Relaxed point defects in Mg2Sn3O8 (P63mc)

Each is one defect in a periodic cell, named by the atoms that it adds and removes. Nearby atoms may have rearranged, and its site needn't be the most stable one. Unless it was free, the lattice is the bulk crystal's, which may come from another functional.

One O vacancy (Mg12O47Sn18, charge +2), loosely relaxed in r2SCAN:
77
Lattice="-9.3674 -5.4083 0 0 -10.8165 0 -6.2449 0 9.3298" pbc="T T T"
O -1.372 -2.804 0.234
O -9.378 -10.631 0.253
O -3.129 -10.576 0.274
O -7.981 -8.211 0.261
O -4.534 -8.173 0.28
O -1.726 -8.155 0.323
O -4.919 -2.816 0.346
O -7.683 -13.632 0.37
O -6.284 -10.849 0.428
O -3.166 -5.377 0.411
O -6.298 -5.219 0.396
O -9.348 -5.379 0.452
Mg -3.146 -1.793 0.626
Sn -4.721 -9.913 1.442
Sn -1.599 -4.504 1.43
Sn -7.799 -9.94 1.479
Sn -1.547 -9.895 1.465
Sn -9.366 -7.187 1.462
Sn -3.151 -7.158 1.48
Sn -6.281 -12.609 1.557
Sn -7.843 -4.512 1.622
Sn -4.706 -4.504 1.551
O -3.114 -3.447 2.324
O -1.691 -0.967 2.297
O -4.584 -11.751 2.358
O -6.253 -8.998 2.424
O -9.414 -14.397 2.547
O -10.981 -11.654 2.474
O -7.864 -11.726 2.509
O -7.851 -6.351 2.526
O -4.696 -6.306 2.49
O -9.381 -9.036 2.573
O -3.126 -8.992 2.588
O -6.286 -3.581 2.757
Mg -9.508 -12.543 3.388
Mg -6.235 -7.248 3.439
Mg -3.087 -1.789 3.52
Mg -12.421 -14.432 4.597
Mg -9.334 -9.08 4.589
O -7.633 -8.072 4.944
O -4.797 -8.072 4.945
O -6.203 -5.709 4.89
O -4.409 -2.594 4.914
O -10.623 -13.458 5.033
O -9.264 -11.119 5.036
O -11.031 -8.036 4.961
O -12.447 -5.597 4.954
O -12.401 -10.858 5.1
O -6.321 -10.814 5.137
O -9.441 -5.351 5.138
Mg -6.027 -3.739 5.132
Sn -7.824 -6.312 6.017
Sn -12.43 -9.057 6.131
Sn -6.201 -9.012 6.148
Sn -4.617 -6.35 6.098
Sn -4.692 -0.887 6.064
Sn -10.913 -11.732 6.246
Sn -10.916 -6.35 6.184
Sn -7.799 -11.548 6.423
Sn -9.522 -3.7 6.418
O -7.631 -4.314 6.735
O -6.314 -2.04 6.784
O -4.79 -4.454 6.908
O -14.062 -15.382 7.138
O -12.479 -12.693 7.118
O -10.856 -9.894 7.121
O -9.307 -7.162 7.135
O -6.229 -7.179 7.221
O -9.31 -12.658 7.32
O -7.766 -9.774 7.259
O -12.515 -7.239 7.253
O -11.048 -4.599 7.267
Mg -9.368 -8.932 8.19
Mg -6.225 -3.617 8.162
Mg -12.577 -14.45 8.251
Mg -12.511 -7.184 9.304
Mg -6.241 -7.216 9.254

One O vacancy (Mg12O47Sn18, charge +1, atomic moments summing to 0.6 μB), loosely relaxed in r2SCAN:
77
Lattice="-9.3674 -5.4083 0 0 -10.8165 0 -6.2449 0 9.3298" pbc="T T T"
O -7.67 -13.624 0.348
O -9.374 -10.629 0.286
O -3.126 -10.585 0.289
O -7.977 -8.214 0.293
O -4.533 -8.196 0.278
O -1.727 -8.183 0.303
O -4.904 -2.81 0.335
O -1.371 -2.8 0.259
Mg -3.153 -1.796 0.251
O -6.285 -10.84 0.444
O -3.162 -5.377 0.412
O -6.278 -5.214 0.355
O -9.351 -5.384 0.452
Sn -7.799 -9.938 1.514
Sn -4.717 -9.92 1.464
Sn -1.545 -9.905 1.485
Sn -9.366 -7.181 1.49
Sn -3.152 -7.169 1.458
Sn -1.605 -4.502 1.455
Sn -6.274 -12.612 1.558
Sn -7.832 -4.506 1.589
Sn -4.704 -4.503 1.551
O -10.972 -11.684 2.445
O -4.625 -11.732 2.404
O -6.249 -8.992 2.443
O -3.118 -3.504 2.383
O -1.638 -0.936 2.374
O -9.401 -14.382 2.521
O -7.865 -11.731 2.511
O -7.817 -6.342 2.5
O -4.707 -6.324 2.464
O -9.385 -9.025 2.594
O -3.128 -8.993 2.591
O -6.276 -3.59 2.694
Mg -9.509 -12.547 3.416
Mg -6.236 -7.231 3.462
Mg -3.109 -1.791 3.483
Mg -9.351 -9.045 4.62
Mg -3.087 -9.017 4.611
O -6.209 -5.677 4.926
O -4.428 -2.6 4.93
O -10.708 -13.413 4.993
O -9.36 -11.064 4.987
O -7.632 -8.061 4.951
O -4.827 -8.067 4.956
O -11.042 -8.01 4.965
O -12.45 -5.59 4.954
O -12.441 -10.841 5.107
O -6.279 -10.839 5.107
O -9.383 -5.364 5.116
Mg -6.061 -3.708 5.326
Sn -12.433 -9.036 6.133
Sn -4.636 -6.35 6.12
Sn -7.816 -6.321 6.073
Sn -4.677 -0.886 6.091
Sn -10.942 -11.716 6.237
Sn -7.82 -11.693 6.247
Sn -6.229 -9.052 6.154
Sn -10.893 -6.304 6.173
Sn -9.414 -3.615 6.273
O -7.612 -4.395 6.875
O -6.24 -2.034 6.874
O -4.781 -4.452 6.95
O -14.043 -15.361 7.132
O -12.501 -12.674 7.134
O -10.888 -9.888 7.135
O -9.323 -7.202 7.127
O -7.808 -9.903 7.162
O -6.238 -7.216 7.245
O -10.96 -4.515 7.182
O -12.486 -7.213 7.262
O -9.403 -12.605 7.4
Mg -12.527 -14.446 8.217
Mg -9.351 -8.989 8.166
Mg -6.212 -3.621 8.219
Mg -12.504 -7.189 9.317
Mg -6.24 -7.218 9.28

One Mg vacancy (Mg11O48Sn18, charge -2), loosely relaxed in r2SCAN:
77
Lattice="-9.3674 -5.4083 0 0 -10.8165 0 -6.2449 0 9.3298" pbc="T T T"
Mg -6.244 -7.211 0.028
O -7.499 -13.696 0.32
O -3.161 -10.661 0.31
O -9.369 -10.464 0.318
O -1.866 -8.291 0.32
O -7.967 -8.158 0.307
O -4.563 -8.23 0.308
O -6.203 -5.245 0.307
O -4.798 -2.816 0.312
O -1.406 -2.748 0.312
O -6.239 -10.815 0.425
O -9.368 -5.414 0.425
O -3.126 -5.405 0.425
Sn -6.263 -12.607 1.479
Sn -7.805 -9.938 1.475
Sn -4.714 -9.933 1.515
Sn -1.54 -9.906 1.478
Sn -9.366 -7.176 1.515
Sn -3.104 -7.199 1.477
Sn -7.825 -4.498 1.477
Sn -4.652 -4.526 1.515
Sn -1.563 -4.531 1.478
O -9.366 -14.455 2.515
O -10.956 -11.705 2.515
O -7.779 -11.701 2.514
O -4.677 -11.747 2.466
O -6.269 -8.984 2.452
O -10.956 -6.301 2.465
O -7.767 -6.305 2.453
O -4.698 -6.346 2.453
O -3.1 -3.586 2.465
O -9.369 -8.976 2.647
O -3.154 -9.036 2.647
O -6.209 -3.624 2.647
Mg -9.366 -12.62 3.391
Mg -6.244 -7.212 3.505
Mg -3.121 -1.803 3.471
Mg -9.36 -9.003 4.666
Mg -3.133 -9.012 4.666
Mg -6.238 -3.615 4.666
O -10.757 -13.428 4.948
O -7.969 -13.417 4.946
O -9.372 -11.009 4.947
O -11.102 -8.014 4.971
O -7.644 -8.015 4.982
O -4.846 -8.019 4.981
O -12.484 -5.608 4.971
O -6.241 -5.595 4.981
O -4.51 -2.6 4.972
O -12.517 -10.82 5.109
O -6.232 -10.788 5.109
O -9.347 -5.429 5.109
Sn -10.95 -11.71 6.128
Sn -7.787 -11.7 6.128
Sn -9.36 -3.627 6.128
Sn -12.493 -9.037 6.163
Sn -6.244 -9.014 6.222
Sn -10.903 -6.3 6.163
Sn -7.805 -6.307 6.222
Sn -4.68 -6.307 6.222
Sn -4.701 -0.883 6.163
O -14.004 -15.319 7.127
O -12.461 -12.656 7.113
O -14.075 -9.874 7.127
O -10.895 -9.904 7.095
O -7.852 -9.917 7.112
O -9.386 -7.25 7.128
O -10.951 -4.482 7.095
O -7.785 -4.461 7.112
O -6.251 -1.833 7.095
O -6.243 -7.209 7.23
O -9.365 -12.617 7.252
O -12.488 -7.209 7.283
Mg -12.472 -14.424 8.187
Mg -9.377 -9.026 8.187
Mg -6.25 -3.588 8.187
Mg -9.367 -12.619 9.315

One Sn vacancy (Mg12O48Sn17, charge -4), loosely relaxed in r2SCAN:
77
Lattice="-9.3674 -5.4083 0 0 -10.8165 0 -6.2449 0 9.3298" pbc="T T T"
Mg -9.358 -12.621 0.037
O -7.61 -13.639 0.275
O -9.39 -10.605 0.301
O -3.136 -10.618 0.339
O -7.984 -8.193 0.324
O -4.534 -8.204 0.329
O -1.75 -8.198 0.32
O -6.248 -5.227 0.308
O -4.853 -2.8 0.304
O -1.409 -2.781 0.343
O -6.233 -10.791 0.441
O -9.399 -5.422 0.459
O -3.138 -5.401 0.458
Sn -6.242 -12.596 1.474
Sn -7.819 -9.924 1.525
Sn -4.708 -9.911 1.546
Sn -9.392 -7.192 1.545
Sn -3.142 -7.189 1.54
Sn -7.83 -4.524 1.479
Sn -4.67 -4.514 1.513
Sn -1.587 -4.494 1.529
Sn -1.562 -9.899 1.556
O -7.872 -11.785 2.341
O -9.338 -14.325 2.352
O -10.909 -11.724 2.421
O -4.767 -6.333 2.43
O -3.145 -3.539 2.442
O -4.69 -11.731 2.479
O -6.281 -8.982 2.463
O -10.961 -6.287 2.498
O -7.792 -6.309 2.467
O -9.382 -9.001 2.601
O -3.153 -8.998 2.612
O -6.24 -3.613 2.607
Mg -3.136 -1.77 3.54
Mg -9.427 -12.581 3.602
Mg -6.29 -7.222 3.555
O -10.655 -13.688 4.739
O -9.092 -10.971 4.746
Mg -6.193 -3.64 4.694
O -7.892 -13.47 4.921
O -4.945 -8.055 4.9
O -11.106 -7.926 4.888
O -3.375 -5.274 4.884
O -7.699 -8.014 5.036
O -6.256 -5.623 4.988
O -12.521 -5.549 5.016
O -4.505 -2.594 4.97
O -6.219 -10.816 5.118
O -9.338 -5.433 5.122
Mg -12.433 -14.243 5.171
Mg -9.483 -9.153 5.199
Sn -7.871 -11.709 6.12
Sn -12.405 -9.148 6.103
Sn -10.907 -6.293 6.148
Sn -4.534 -6.318 6.12
Sn -9.406 -3.553 6.117
Sn -6.253 -9.04 6.174
Sn -7.805 -6.273 6.209
Sn -4.719 -0.919 6.176
O -12.616 -12.99 6.887
O -10.68 -9.614 6.903
O -7.842 -9.877 7.133
O -10.974 -4.506 7.125
O -7.79 -4.474 7.133
O -6.257 -1.834 7.121
O -14.077 -15.364 7.187
O -14.016 -9.93 7.182
O -9.36 -7.173 7.189
O -9.175 -12.73 7.304
O -12.491 -7.213 7.275
O -6.241 -7.214 7.313
Mg -12.508 -14.449 8.145
Mg -6.249 -3.597 8.123
Mg -9.37 -8.984 8.179
Mg -9.376 -12.6 9.197
Mg -12.496 -7.229 9.278

One Sn vacancy (Mg12O48Sn17, charge -3, atomic moments summing to 0.8 μB), loosely relaxed in r2SCAN:
77
Lattice="-9.3674 -5.4083 0 0 -10.8165 0 -6.2449 0 9.3298" pbc="T T T"
Mg -9.364 -12.613 0.008
O -7.625 -13.628 0.285
O -9.379 -10.61 0.306
O -3.136 -10.615 0.334
O -7.977 -8.195 0.326
O -4.526 -8.211 0.318
O -1.743 -8.2 0.317
O -6.256 -5.224 0.309
O -4.865 -2.8 0.306
O -1.399 -2.789 0.345
O -6.237 -10.799 0.444
O -9.395 -5.416 0.46
O -3.134 -5.404 0.458
Sn -6.248 -12.595 1.489
Sn -7.814 -9.922 1.524
Sn -4.707 -9.911 1.547
Sn -1.562 -9.903 1.547
Sn -9.389 -7.195 1.546
Sn -3.138 -7.189 1.539
Sn -7.835 -4.519 1.49
Sn -4.672 -4.515 1.513
Sn -1.583 -4.499 1.533
O -9.352 -14.345 2.399
O -7.863 -11.767 2.392
O -10.901 -11.73 2.428
O -4.765 -6.335 2.427
O -3.145 -3.538 2.437
O -4.688 -11.729 2.479
O -6.275 -8.985 2.466
O -10.965 -6.292 2.489
O -7.799 -6.307 2.473
O -9.377 -9.009 2.618
O -3.144 -8.998 2.623
O -6.248 -3.61 2.612
Mg -6.293 -7.218 3.531
Mg -3.14 -1.768 3.521
Mg -9.414 -12.588 3.581
Mg -6.216 -3.626 4.692
O -10.667 -13.633 4.791
O -9.146 -10.985 4.799
O -4.954 -8.049 4.889
O -11.116 -7.918 4.883
O -3.341 -5.291 4.879
O -7.919 -13.453 4.954
O -7.699 -8.011 5.022
O -6.259 -5.612 4.977
O -12.523 -5.547 5.007
O -4.514 -2.594 4.964
Mg -12.47 -14.279 5.132
O -6.25 -10.829 5.124
O -9.347 -5.4 5.126
Mg -9.469 -9.098 5.157
Sn -12.415 -9.141 6.073
Sn -10.91 -6.287 6.142
Sn -4.542 -6.314 6.086
Sn -7.858 -11.719 6.176
Sn -6.255 -9.039 6.162
Sn -7.806 -6.269 6.193
Sn -9.393 -3.559 6.173
Sn -4.72 -0.921 6.169
O -12.604 -13.011 6.842
O -10.651 -9.622 6.851
O -7.839 -9.876 7.131
O -10.975 -4.505 7.127
O -7.775 -4.483 7.144
O -6.243 -1.841 7.135
O -14.064 -15.352 7.159
O -13.997 -9.941 7.167
O -9.361 -7.198 7.153
O -9.189 -12.722 7.334
O -12.482 -7.225 7.262
O -6.23 -7.211 7.288
Mg -6.227 -3.611 8.139
Mg -12.504 -14.454 8.158
Mg -9.355 -8.991 8.185
Mg -9.376 -12.608 9.243
Mg -12.492 -7.227 9.275

One interstitial O atom (Mg12O49Sn18, charge -2), loosely relaxed in r2SCAN:
79
Lattice="-9.3674 -5.4083 0 0 -10.8165 0 -6.2449 0 9.3298" pbc="T T T"
O -7.524 -13.61 0.243
Mg -9.365 -12.753 0.219
O -3.18 -10.528 0.246
O -8.021 -8.312 0.239
O -1.84 -8.205 0.239
Mg -6.36 -7.145 0.218
O -9.366 -5.406 0.246
O -6.187 -5.116 0.24
O -1.335 -2.892 0.245
Mg -3.003 -1.732 0.237
O -6.242 -10.816 0.425
O -9.362 -10.717 0.359
O -4.597 -8.164 0.361
O -3.118 -5.405 0.416
O -4.77 -2.75 0.356
Sn -6.246 -12.597 1.497
Sn -1.476 -9.955 1.522
Sn -7.782 -9.92 1.496
Sn -4.696 -9.93 1.497
Sn -3.115 -7.188 1.489
Sn -9.36 -7.117 1.521
Sn -7.879 -4.55 1.515
Sn -4.665 -4.519 1.487
Sn -1.576 -4.51 1.49
O -9.37 -13.892 1.977
O -7.348 -6.579 1.975
O -2.003 -1.153 1.993
O -10.953 -11.681 2.508
O -7.777 -11.684 2.515
O -4.715 -11.716 2.51
O -6.225 -9.054 2.517
O -4.639 -6.301 2.506
O -3.136 -3.635 2.5
O -9.364 -8.975 2.635
O -3.086 -9.029 2.634
O -6.273 -3.624 2.632
O -9.349 -5.399 2.767
Mg -9.368 -12.56 3.457
Mg -6.191 -7.237 3.456
Mg -3.166 -1.832 3.463
Mg -12.47 -14.425 4.672
Mg -9.369 -8.993 4.675
Mg -6.257 -3.616 4.672
O -10.735 -13.425 4.98
O -7.99 -13.43 4.973
O -9.368 -11.002 4.972
O -11.105 -7.99 4.981
O -7.633 -7.992 4.972
O -4.843 -8.015 4.971
O -12.472 -5.612 4.976
O -6.258 -5.619 4.978
O -4.519 -2.609 4.974
O -12.487 -10.814 5.115
O -6.243 -10.816 5.112
O -9.367 -5.406 5.238
Sn -10.935 -11.701 6.176
Sn -7.789 -11.707 6.173
Sn -12.497 -9.027 6.177
Sn -6.244 -9.03 6.17
Sn -10.923 -6.292 6.23
Sn -7.818 -6.311 6.227
Sn -4.664 -6.307 6.173
Sn -9.354 -3.612 6.228
Sn -4.698 -0.889 6.174
O -13.999 -15.291 7.086
O -12.474 -12.651 7.105
O -14.089 -9.909 7.103
O -10.905 -9.883 7.107
O -7.855 -9.882 7.084
O -9.381 -7.269 7.138
O -10.967 -4.461 7.143
O -7.746 -4.49 7.141
O -6.244 -1.857 7.087
O -9.352 -12.597 7.314
O -12.51 -7.206 7.316
O -6.232 -7.229 7.312
Mg -12.465 -14.392 8.186
Mg -9.398 -9.007 8.188
Mg -6.231 -3.634 8.187

One interstitial O atom (Mg12O49Sn18, charge -1, atomic moments summing to 0.9 μB), loosely relaxed in r2SCAN:
79
Lattice="-9.3674 -5.4083 0 0 -10.8165 0 -6.2449 0 9.3298" pbc="T T T"
Mg -9.365 -12.753 0.22
Mg -6.359 -7.143 0.218
O -6.186 -5.119 0.25
Mg -3.004 -1.734 0.223
O -7.526 -13.613 0.253
O -9.365 -10.713 0.345
O -3.177 -10.528 0.252
O -8.024 -8.304 0.252
O -4.593 -8.162 0.346
O -1.837 -8.205 0.25
O -1.338 -2.896 0.25
O -4.77 -2.753 0.345
O -6.242 -10.815 0.409
O -9.366 -5.407 0.439
O -3.12 -5.407 0.409
Sn -6.231 -12.589 1.486
Sn -7.785 -9.938 1.485
Sn -4.71 -9.918 1.485
Sn -1.54 -9.924 1.533
Sn -9.365 -7.189 1.532
Sn -3.131 -7.181 1.485
Sn -7.822 -4.516 1.532
Sn -4.651 -4.511 1.483
Sn -1.578 -4.529 1.484
O -9.366 -13.962 2.01
O -7.407 -6.537 2.01
O -1.955 -1.128 2.011
O -10.943 -11.705 2.488
O -7.786 -11.705 2.489
O -4.698 -11.709 2.487
O -6.241 -9.033 2.487
O -4.662 -6.299 2.489
O -3.122 -3.624 2.487
O -9.366 -8.998 2.641
O -3.106 -9.019 2.642
O -6.254 -3.614 2.641
O -9.364 -5.407 2.947
Mg -9.364 -12.559 3.464
Mg -6.191 -7.239 3.463
Mg -3.169 -1.83 3.465
Mg -12.478 -14.414 4.685
Mg -9.372 -9.006 4.685
Mg -6.242 -3.612 4.684
O -10.732 -13.423 4.966
O -7.98 -13.428 4.966
O -9.361 -11.006 4.972
O -11.104 -7.989 4.965
O -7.635 -8 4.965
O -4.848 -8.017 4.972
O -12.475 -5.604 4.966
O -6.256 -5.62 4.965
O -4.516 -2.602 4.974
O -12.487 -10.813 5.116
O -6.241 -10.814 5.107
O -9.364 -5.405 5.126
Sn -10.932 -11.698 6.174
Sn -7.783 -11.703 6.172
Sn -12.498 -9.024 6.175
Sn -6.241 -9.033 6.172
Sn -10.927 -6.295 6.198
Sn -7.811 -6.313 6.198
Sn -4.663 -6.309 6.174
Sn -9.354 -3.606 6.199
Sn -4.701 -0.887 6.173
O -14.01 -15.301 7.112
O -12.469 -12.66 7.096
O -14.095 -9.905 7.095
O -10.896 -9.874 7.096
O -7.841 -9.886 7.107
O -9.378 -7.24 7.109
O -10.947 -4.475 7.11
O -7.768 -4.5 7.11
O -6.245 -1.841 7.112
O -9.349 -12.603 7.306
O -12.504 -7.201 7.307
O -6.237 -7.227 7.306
Mg -12.46 -14.399 8.177
Mg -9.394 -8.998 8.177
Mg -6.239 -3.636 8.176

One interstitial Mg atom (Mg13O48Sn18, charge +2), loosely relaxed in r2SCAN:
79
Lattice="-9.3674 -5.4083 0 0 -10.8165 0 -6.2449 0 9.3298" pbc="T T T"
Mg -9.374 -12.553 0.013
Mg -3.144 -1.808 0.047
O -7.649 -13.56 0.156
O -6.199 -5.273 0.156
O -9.381 -10.583 0.344
O -3.125 -10.635 0.315
O -4.498 -8.252 0.296
O -1.694 -8.221 0.32
O -9.467 -5.493 0.333
O -4.878 -2.824 0.306
O -6.276 -10.833 0.45
O -7.973 -8.181 0.366
O -1.406 -2.795 0.366
O -3.132 -5.403 0.451
Sn -7.846 -4.542 1.048
Sn -6.271 -12.637 1.52
Sn -4.716 -9.953 1.501
Sn -7.792 -9.942 1.547
Sn -1.557 -9.936 1.498
Sn -3.137 -7.197 1.48
Sn -4.708 -4.535 1.52
Sn -9.385 -7.197 1.564
Sn -1.613 -4.521 1.557
O -9.258 -14.517 2.434
O -7.873 -11.782 2.438
O -4.67 -11.76 2.445
O -4.752 -6.357 2.425
O -10.918 -11.761 2.463
O -6.249 -9.003 2.481
O -10.934 -6.292 2.515
O -7.826 -6.174 2.463
O -6.416 -3.712 2.476
O -3.165 -3.582 2.478
O -3.117 -9.016 2.61
O -9.365 -9.014 2.664
Mg -9.388 -12.634 3.468
Mg -6.25 -7.233 3.471
Mg -3.142 -1.799 3.483
Mg -7.974 -4.605 3.755
Mg -3.111 -8.977 4.628
Mg -9.335 -9.024 4.703
O -9.333 -11.053 4.938
O -11.049 -7.983 4.95
O -7.96 -2.77 4.949
O -10.72 -13.445 4.983
O -7.632 -7.976 5.002
O -4.867 -7.985 4.959
O -12.456 -5.557 4.978
O -6.377 -5.512 4.951
O -4.467 -2.564 4.976
O -12.49 -10.8 5.064
O -6.226 -10.815 5.098
O -9.276 -5.361 5.113
Mg -6.128 -3.538 5.581
Sn -10.937 -11.699 6.124
Sn -7.777 -11.703 6.132
Sn -12.444 -9.015 6.114
Sn -10.895 -6.29 6.141
Sn -4.659 -6.285 6.117
Sn -6.238 -9.03 6.163
Sn -4.661 -0.857 6.151
Sn -7.816 -6.325 6.296
Sn -9.374 -3.599 6.288
O -4.799 -4.425 6.99
O -6.241 -1.946 6.996
O -12.478 -12.625 7.067
O -10.882 -9.895 7.071
O -7.838 -9.899 7.087
O -10.923 -4.518 7.143
O -7.702 -4.446 7.137
O -14.041 -15.309 7.162
O -9.388 -7.216 7.163
O -9.34 -12.591 7.292
O -12.468 -7.218 7.26
O -6.208 -7.183 7.289
Mg -12.426 -14.365 8.087
Mg -9.367 -9.044 8.171
Mg -6.247 -3.584 8.326
Mg -12.447 -7.275 9.284

One interstitial Sn atom (Mg12O48Sn19, charge +4), loosely relaxed in r2SCAN:
79
Lattice="-9.3674 -5.4083 0 0 -10.8165 0 -6.2449 0 9.3298" pbc="T T T"
Mg -0.075 -7.157 0.038
O -7.68 -13.537 0.232
O -9.416 -10.569 0.243
O -3.089 -10.605 0.249
O -4.819 -2.741 0.245
O -6.248 -10.702 0.322
O -1.767 -8.176 0.281
O -7.937 -8.078 0.296
O -4.542 -8.102 0.29
O -6.234 -5.129 0.326
O -1.378 -2.766 0.3
O -9.329 -5.363 0.456
O -3.164 -5.366 0.465
Sn -6.251 -12.556 1.261
Sn -4.64 -9.857 1.288
Sn -7.849 -9.837 1.278
Sn -1.527 -9.865 1.49
Sn -9.402 -7.13 1.491
Sn -3.09 -7.14 1.491
Sn -7.821 -4.426 1.474
Sn -4.669 -4.435 1.5
Sn -1.608 -4.448 1.509
O -9.349 -14.286 2.409
O -10.865 -11.674 2.418
O -7.707 -11.573 2.443
O -10.974 -6.253 2.445
O -4.807 -11.586 2.456
O -6.242 -9.051 2.541
O -7.747 -6.292 2.484
O -4.738 -6.308 2.487
O -3.152 -3.497 2.454
O -9.323 -8.963 2.574
O -3.168 -8.968 2.573
O -6.251 -3.497 2.567
Mg -9.348 -12.532 3.497
Mg -6.256 -10.805 3.488
Sn -6.243 -7.177 3.541
Mg -3.152 -1.724 3.486
Mg -12.456 -14.36 4.654
Mg -9.401 -8.947 4.654
Mg -6.255 -3.528 4.661
O -10.749 -13.33 4.912
O -11.125 -7.943 4.9
O -6.237 -5.585 4.943
O -7.937 -13.285 4.962
O -9.311 -10.926 4.984
O -7.586 -7.977 4.972
O -4.894 -7.973 4.991
O -12.565 -5.529 4.954
O -9.327 -5.351 5.03
O -4.562 -2.489 4.976
O -12.53 -10.769 5.074
O -6.248 -10.705 5.29
Sn -10.949 -11.63 6.117
Sn -12.495 -8.965 6.102
Sn -10.91 -6.227 6.058
Sn -9.37 -3.551 6.078
Sn -7.858 -6.204 6.217
Sn -7.831 -11.649 6.299
Sn -4.635 -6.201 6.258
Sn -4.672 -0.846 6.286
Sn -6.232 -8.952 6.4
O -9.388 -7.198 7.047
O -10.942 -4.438 7.026
O -12.473 -12.605 7.106
O -14.101 -9.784 7.1
O -10.917 -9.828 7.076
O -7.773 -4.381 7.052
O -13.996 -15.252 7.204
O -7.838 -9.822 7.207
O -12.442 -7.153 7.248
O -6.253 -1.722 7.206
O -9.405 -12.58 7.268
O -6.258 -7.095 7.313
Mg -12.414 -14.397 8.098
Mg -9.393 -8.92 8.101
Mg -6.297 -3.518 8.109
Mg -12.467 -7.083 9.221
Mg -9.325 -12.603 9.27

One interstitial Sn atom (Mg12O48Sn19, charge +2), loosely relaxed in r2SCAN:
79
Lattice="-9.3674 -5.4083 0 0 -10.8165 0 -6.2449 0 9.3298" pbc="T T T"
Mg -6.277 -7.256 0
O -3.031 -10.447 0.324
O -4.553 -8.205 0.339
O -1.188 -2.801 0.321
O -7.789 -13.655 0.387
O -9.367 -10.655 0.351
O -7.952 -8.22 0.401
O -1.736 -8.189 0.382
O -6.362 -5.312 0.363
O -5.182 -2.977 0.377
O -6.291 -10.865 0.502
O -9.467 -5.472 0.505
O -3.187 -5.411 0.468
Sn -3.359 -1.935 0.541
Sn -4.758 -9.903 1.517
Sn -3.159 -7.197 1.523
Sn -1.591 -4.561 1.491
Sn -6.407 -12.64 1.58
Sn -7.811 -9.939 1.559
Sn -4.78 -4.634 1.551
Sn -7.875 -4.548 1.552
Sn -1.584 -9.877 1.677
Sn -9.331 -7.239 1.689
O -4.585 -11.834 2.302
O -3.178 -3.465 2.296
O -10.973 -11.727 2.494
O -6.27 -9.024 2.537
O -4.727 -6.374 2.539
O -1.667 -0.961 2.473
O -9.386 -14.453 2.565
O -7.877 -11.716 2.592
O -7.819 -6.302 2.593
O -9.415 -9.059 2.689
O -3.193 -9.013 2.694
O -6.298 -3.659 2.684
Mg -9.493 -12.657 3.476
Mg -6.25 -7.246 3.566
Mg -3.141 -1.798 3.633
Mg -12.501 -14.407 4.738
Mg -9.437 -8.983 4.714
Mg -6.239 -3.691 4.693
O -7.968 -13.506 4.847
O -9.444 -10.971 4.856
O -10.759 -13.419 5.004
O -6.148 -10.779 5.004
O -7.67 -8.056 5.031
O -11.141 -7.99 5.008
O -4.86 -8.028 5.029
O -6.237 -5.653 5.013
O -12.508 -5.597 5.021
O -4.55 -2.608 5.019
O -12.484 -10.813 5.138
O -9.382 -5.403 5.141
Sn -7.78 -11.706 5.722
Sn -10.928 -11.704 6.208
Sn -12.487 -9.049 6.21
Sn -6.251 -9.041 6.185
Sn -10.915 -6.272 6.221
Sn -7.835 -6.296 6.188
Sn -4.649 -6.31 6.206
Sn -9.352 -3.608 6.202
Sn -4.709 -0.893 6.206
O -9.195 -12.523 7.118
O -7.792 -10.058 7.125
O -10.866 -9.884 7.135
O -7.754 -4.477 7.132
O -6.353 -1.73 7.133
O -14.091 -15.342 7.19
O -12.478 -12.66 7.162
O -14.072 -9.904 7.159
O -9.373 -7.237 7.153
O -10.962 -4.464 7.165
O -12.514 -7.216 7.311
O -6.263 -7.231 7.304
Mg -12.565 -14.457 8.162
Mg -9.386 -8.957 8.179
Mg -6.203 -3.659 8.182
Mg -7.527 -11.575 8.444
Mg -6.306 -7.213 9.306

One interstitial Sn atom (Mg12O48Sn19, charge +3, atomic moments summing to 0.7 μB), loosely relaxed in r2SCAN:
79
Lattice="-9.3674 -5.4083 0 0 -10.8165 0 -6.2449 0 9.3298" pbc="T T T"
Mg -0.074 -7.155 0.05
O -7.683 -13.544 0.225
O -9.415 -10.567 0.235
O -3.091 -10.607 0.243
O -4.815 -2.747 0.237
O -6.247 -10.717 0.312
O -1.768 -8.173 0.275
O -7.939 -8.074 0.287
O -4.539 -8.102 0.282
O -6.233 -5.133 0.318
O -1.378 -2.759 0.293
O -9.342 -5.357 0.45
O -3.151 -5.358 0.458
Sn -6.251 -12.563 1.26
Sn -4.644 -9.859 1.289
Sn -7.844 -9.837 1.275
Sn -1.531 -9.862 1.493
Sn -9.403 -7.126 1.493
Sn -3.089 -7.135 1.491
Sn -7.825 -4.429 1.472
Sn -4.667 -4.436 1.499
Sn -1.601 -4.442 1.511
O -9.352 -14.278 2.407
O -10.855 -11.673 2.414
O -7.711 -11.584 2.444
O -10.981 -6.252 2.447
O -4.807 -11.598 2.462
O -6.245 -9.061 2.536
O -7.76 -6.281 2.484
O -4.726 -6.298 2.487
O -3.149 -3.49 2.451
O -9.324 -8.96 2.576
O -3.166 -8.968 2.574
O -6.252 -3.499 2.566
Mg -9.346 -12.531 3.494
Mg -6.263 -10.81 3.485
Sn -6.244 -7.176 3.538
Mg -3.155 -1.723 3.484
Mg -12.46 -14.358 4.648
Mg -6.254 -3.53 4.649
Mg -9.398 -8.945 4.651
O -10.749 -13.33 4.909
O -11.124 -7.944 4.898
O -7.936 -13.286 4.96
O -9.312 -10.927 4.981
O -7.591 -7.978 4.989
O -4.89 -7.973 5.007
O -6.238 -5.58 4.955
O -12.564 -5.529 4.952
O -9.325 -5.352 5.031
O -4.563 -2.492 4.974
O -12.532 -10.769 5.078
O -6.248 -10.704 5.29
Sn -10.95 -11.629 6.117
Sn -12.493 -8.966 6.105
Sn -10.908 -6.225 6.057
Sn -9.371 -3.554 6.076
Sn -7.858 -6.204 6.228
Sn -7.829 -11.649 6.299
Sn -4.637 -6.204 6.269
Sn -4.672 -0.848 6.284
Sn -6.233 -8.948 6.411
O -10.946 -4.436 7.024
O -12.465 -12.606 7.109
O -14.094 -9.781 7.109
O -10.91 -9.825 7.074
O -9.395 -7.196 7.054
O -7.777 -4.375 7.059
O -13.995 -15.259 7.208
O -7.842 -9.829 7.211
O -12.439 -7.153 7.247
O -6.253 -1.726 7.202
O -9.406 -12.583 7.266
O -6.26 -7.091 7.332
Mg -12.416 -14.398 8.099
Mg -9.392 -8.919 8.106
Mg -6.295 -3.515 8.113
Mg -12.466 -7.085 9.223
Mg -9.325 -12.603 9.268
